Relaxed structures from a DFT study of Si on Ge's site next to interstitial O in Ge (Fd-3m); at the measured lattice

They can include metastable forms, forms that only their symmetry keeps from distorting, and reference structures, such as a clean host or a free molecule. Many lattices were held, and may come from another functional. Learned potentials proposed many of the starting structures, and made any amorphous part.

A supercell with the defect (215 Ge, 1 O and 1 Si atoms), relaxed in r2SCAN:
217
Lattice="-16.9712 0.0001 0 -0.0001 16.9732 0 0 0 -16.9735" pbc="T T T"
Ge -16.254 0.718 -16.26
Ge -10.573 0.745 -16.254
Ge -4.952 0.707 -16.269
Ge -7.779 3.548 -16.265
Ge -2.123 3.536 -16.274
Ge -13.437 3.55 -16.26
Ge -4.968 6.343 -16.276
Ge -16.277 6.368 -16.277
Ge -10.619 6.377 -16.267
Ge -13.468 9.225 -16.271
Ge -7.787 9.192 -16.271
Ge -2.171 9.163 -16.326
Ge -10.601 12.031 -16.255
Ge -4.965 12.017 -16.27
Ge -2.119 14.85 -16.283
Ge -7.776 14.858 -16.264
Ge -13.343 14.946 -16.239
Ge -15.954 12.303 -15.984
Ge -6.357 2.133 -14.858
Ge -0.702 2.132 -14.854
Ge -14.857 4.966 -14.857
Ge -9.195 4.966 -14.858
Ge -3.525 4.959 -14.86
Ge -12.044 7.797 -14.869
Ge -6.359 7.783 -14.867
Ge -0.713 7.808 -14.884
Ge -3.532 10.604 -14.879
Ge -6.369 13.438 -14.853
Ge -3.534 16.259 -14.865
Ge -12.014 2.14 -14.848
Ge -9.186 10.614 -14.849
Ge -11.988 13.462 -14.831
Ge -0.724 13.498 -14.793
Ge -14.833 16.291 -14.837
Ge -9.176 16.282 -14.845
Ge -14.73 10.643 -14.716
Ge -2.11 6.383 -13.451
Ge -4.941 9.195 -13.452
Ge -13.425 0.727 -13.422
Ge -7.762 0.716 -13.432
Ge -2.114 0.699 -13.448
Ge -16.261 3.546 -13.437
Ge -4.935 3.538 -13.445
Ge -10.602 3.552 -13.433
Ge -13.443 6.377 -13.443
Ge -7.771 6.37 -13.448
Ge -16.267 9.215 -13.443
Ge -10.613 9.197 -13.448
Ge -7.774 12.024 -13.428
Ge -2.12 12.005 -13.44
Ge -4.947 14.845 -13.443
Ge -16.246 14.886 -13.401
Ge -10.582 14.87 -13.419
Ge -13.337 12.054 -13.338
Ge -14.844 2.14 -12.015
Ge -9.184 2.132 -12.024
Ge -3.525 2.117 -12.036
Ge -12.023 4.967 -12.027
Ge -6.357 4.951 -12.039
Ge -0.703 4.964 -12.032
Ge -14.853 7.795 -12.032
Ge -9.194 7.781 -12.041
Ge -3.529 7.786 -12.035
Ge -11.959 10.609 -11.967
Ge -6.355 10.604 -12.03
Ge -0.698 10.616 -12.012
Ge -9.177 13.445 -12.008
Ge -3.536 13.425 -12.032
Ge -14.833 13.453 -11.997
Ge -12.011 16.279 -12.011
Ge -6.347 16.268 -12.021
Ge -0.699 16.284 -12.006
Ge -16.252 0.713 -10.6
Ge -10.597 0.717 -10.599
Ge -4.932 0.704 -10.609
Ge -7.767 3.54 -10.612
Ge -2.116 3.535 -10.624
Ge -13.431 3.552 -10.601
Ge -16.259 6.373 -10.613
Ge -10.606 6.375 -10.615
Ge -4.949 6.366 -10.625
Ge -13.435 9.201 -10.607
Ge -7.786 9.195 -10.621
Ge -2.124 9.197 -10.61
Ge -16.254 12.027 -10.595
Ge -10.573 12.034 -10.567
Ge -4.953 12.018 -10.607
Ge -2.116 14.839 -10.617
Ge -13.425 14.866 -10.587
Ge -7.763 14.855 -10.598
Ge -12.018 2.131 -9.187
Ge -6.357 2.115 -9.202
Ge -0.709 2.113 -9.206
Ge -3.539 4.944 -9.212
Ge -14.85 4.962 -9.19
Ge -9.194 4.952 -9.205
Ge -12.023 7.783 -9.198
Ge -6.372 7.776 -9.213
Ge -0.711 7.777 -9.203
Ge -14.843 10.611 -9.182
Ge -9.175 10.607 -9.175
Ge -3.54 10.606 -9.195
Ge -12.015 13.443 -9.176
Ge -6.356 13.434 -9.182
Ge -0.704 13.437 -9.187
Ge -14.843 16.275 -9.177
Ge -9.184 16.268 -9.185
Ge -3.523 16.254 -9.198
Ge -13.429 0.713 -7.763
Ge -7.767 0.702 -7.773
Ge -2.114 0.693 -7.779
Ge -16.265 3.515 -7.799
Ge -10.604 3.541 -7.774
Ge -4.95 3.528 -7.786
Ge -13.434 6.373 -7.775
Ge -7.787 6.364 -7.787
Ge -2.129 6.353 -7.796
Ge -16.269 9.186 -7.784
Ge -10.62 9.199 -7.776
Ge -4.966 9.186 -7.795
Ge -13.437 12.027 -7.764
Ge -7.776 12.023 -7.763
Ge -2.123 12.015 -7.779
Ge -16.262 14.849 -7.77
Ge -4.935 14.843 -7.774
Ge -10.602 14.855 -7.762
Ge -14.848 2.127 -6.357
Ge -9.194 2.112 -6.365
Ge -3.539 2.105 -6.373
Ge -6.374 4.941 -6.375
Ge -0.717 4.914 -6.405
Ge -12.024 4.955 -6.363
Ge -14.854 7.782 -6.363
Ge -9.207 7.776 -6.372
Ge -3.559 7.763 -6.394
Ge -12.032 10.608 -6.352
Ge -6.373 10.596 -6.37
Ge -0.714 10.595 -6.37
Ge -14.858 13.433 -6.352
Ge -3.525 13.43 -6.356
Ge -6.357 16.252 -6.364
Ge -0.7 16.259 -6.353
Ge -9.194 13.433 -6.349
Ge -12.022 16.265 -6.349
Ge -7.788 3.526 -4.95
Ge -2.129 3.52 -4.962
Ge -16.263 6.301 -5.01
Ge -4.965 6.353 -4.961
Ge -7.797 9.187 -4.955
Ge -2.147 9.167 -4.986
Ge -4.964 12.01 -4.967
Ge -16.255 0.701 -4.941
Ge -10.603 0.698 -4.938
Ge -4.948 0.691 -4.947
Ge -13.431 3.538 -4.941
Ge -10.622 6.37 -4.945
Ge -13.457 9.204 -4.932
Ge -16.276 12.011 -4.946
Ge -10.619 12.022 -4.938
Ge -13.443 14.845 -4.938
Ge -7.771 14.84 -4.942
Ge -2.109 14.839 -4.932
Ge -3.557 4.925 -3.554
Ge -0.751 7.669 -3.65
Ge -3.568 10.581 -3.574
Ge -12.018 2.12 -3.533
Ge -6.373 2.105 -3.54
Ge -0.709 2.115 -3.543
Ge -9.207 4.947 -3.541
Ge -14.85 4.951 -3.535
Ge -12.037 7.786 -3.531
Ge -6.383 7.768 -3.548
Ge -14.896 10.593 -3.509
Ge -9.204 10.605 -3.535
Ge -12.042 13.425 -3.521
Ge -6.358 13.423 -3.533
Ge -0.71 13.41 -3.511
Ge -9.192 16.249 -3.532
Ge -14.849 16.261 -3.52
Ge -3.528 16.256 -3.53
Ge -16.361 9.067 -2.247
Ge -13.43 0.711 -2.111
Ge -7.785 0.695 -2.116
Ge -2.124 0.708 -2.119
Ge -16.268 3.53 -2.129
Ge -10.618 3.541 -2.114
Ge -4.967 3.521 -2.128
Ge -2.147 6.331 -2.146
Ge -13.456 6.383 -2.11
Ge -7.797 6.359 -2.126
Ge -10.625 9.199 -2.116
Ge -4.97 9.175 -2.138
Ge -13.466 12.02 -2.092
Ge -7.787 12.016 -2.122
Ge -2.162 11.967 -2.146
Ge -16.266 14.849 -2.1
Ge -10.613 14.841 -2.115
Ge -4.941 14.836 -2.118
Si -0.86 10.382 -0.929
Ge -14.843 2.134 -0.706
Ge -9.178 2.141 -0.709
Ge -3.541 2.123 -0.711
Ge -6.376 4.945 -0.718
Ge -0.713 4.948 -0.722
Ge -12.031 4.965 -0.708
Ge -3.576 7.737 -0.734
Ge -14.897 7.808 -0.724
Ge -9.205 7.784 -0.713
Ge -12.024 10.623 -0.696
Ge -6.37 10.599 -0.718
Ge -9.187 13.44 -0.703
Ge -3.531 13.411 -0.71
Ge -14.736 13.57 -0.678
Ge -11.961 16.322 -0.706
Ge -6.355 16.26 -0.711
Ge -0.699 16.281 -0.702
O -16.61 11.104 -0.174
